Relaxed surfaces of HgK2As6O15 (P3)

Miller indices refer to the conventional cell with roughly a = 4.8 Å, c = 15.5 Å. A slab's termination, or an adsorbate's site, needn't be the most stable one. Unless it was free, the lattice is the bulk crystal's, which may come from another functional.

A (0001) slab (6 As, 1 Hg, 2 K and 15 O atoms), relaxed in r2SCAN+rVV10 with the first 9 atoms held:
24
Lattice="4.9166 0 0 -2.4583 4.2579 0 0 0 28.9212" pbc="T T F"
Hg 0 0 12.788
O 1.856 0 14.257
O -0.928 1.607 14.257
O 1.531 2.651 14.257
As 2.458 1.419 15.282
As 0 2.839 15.278
O 0.975 1.69 16.328
O -1.482 2.568 16.328
O 0.507 4.257 16.328
K 0 0 7.779
O 1.947 0 9.249
O -0.973 1.686 9.249
O 1.485 2.572 9.249
As 2.458 1.419 10.297
As 0 2.839 10.297
O 3.059 0 11.321
O 0.929 1.609 11.321
O -1.53 2.649 11.321
K 0 0 17.797
As 0 2.839 19.41
O 1.797 0.004 20.284
O 4.015 1.554 20.284
O 1.564 2.7 20.284
As 2.458 1.419 21.147
